Relaxed point defects in AgCuBi2K4 (C2/m)

Each is one defect in a periodic cell, named by the atoms that it adds and removes. Nearby atoms may have rearranged, and its site needn't be the most stable one. Unless it was free, the lattice is the bulk crystal's, which may come from another functional.

One Ag vacancy (Ag7Bi16Cu8K32, net moment 1 μB), relaxed in r2SCAN+rVV10:
63
Lattice="-8.1896 -10.5742 -0.0279 0 -21.1485 0 -15.9997 -10.5742 12.4795" pbc="T T T"
Ag -4.095 -15.861 -0.014
Ag 0 -10.574 0
Ag -4.095 -5.287 -0.014
K -6.885 -24.594 1.523
K -6.885 -17.703 1.523
K -2.918 -12.405 1.523
K -2.918 -8.744 1.523
K -6.86 -28.179 1.552
Bi -10.081 -26.448 1.623
K -2.585 -22.891 1.551
Bi -5.924 -21.148 1.586
K -2.585 -19.406 1.551
Bi -10.081 -15.849 1.623
K -6.86 -14.118 1.552
Bi -6.283 -10.574 1.592
Cu -8.081 -21.148 3.027
Cu -12.192 -26.436 3.109
Cu -12.192 -15.861 3.109
Cu -8.061 -10.574 3.417
Bi -10.212 -21.148 4.505
K -13.372 -33.564 4.6
K -13.372 -29.882 4.6
Bi -6.124 -15.853 4.608
Bi -6.124 -5.296 4.608
K -9.304 -28.259 4.707
K -9.317 -24.622 4.657
K -13.424 -22.946 4.674
K -13.424 -19.351 4.674
K -9.317 -17.675 4.657
K -9.304 -14.038 4.707
Bi -10.268 -10.574 4.724
Ag -12.095 -26.433 6.226
Ag -8.017 -21.148 6.183
Ag -12.095 -15.864 6.226
Ag -16.172 -21.148 6.269
Bi -13.922 -31.723 7.727
K -14.886 -28.259 7.745
K -14.886 -14.038 7.745
Bi -18.066 -37.001 7.844
Bi -18.066 -26.444 7.844
K -14.873 -24.622 7.795
K -10.765 -22.946 7.778
K -10.765 -19.351 7.778
K -14.873 -17.675 7.795
Bi -13.978 -21.148 7.947
K -10.818 -12.415 7.851
K -10.818 -8.733 7.851
Cu -16.128 -31.723 9.035
Cu -11.997 -26.436 9.343
Cu -11.997 -15.861 9.343
Cu -16.109 -21.148 9.425
Bi -14.108 -26.448 10.829
Bi -14.108 -15.849 10.829
K -21.271 -33.553 10.929
Bi -17.907 -31.723 10.859
K -21.271 -29.892 10.929
K -17.33 -28.179 10.9
K -17.304 -24.594 10.929
K -21.605 -22.891 10.901
Bi -18.265 -21.148 10.865
K -21.605 -19.406 10.901
K -17.304 -17.703 10.929
K -17.33 -14.118 10.9
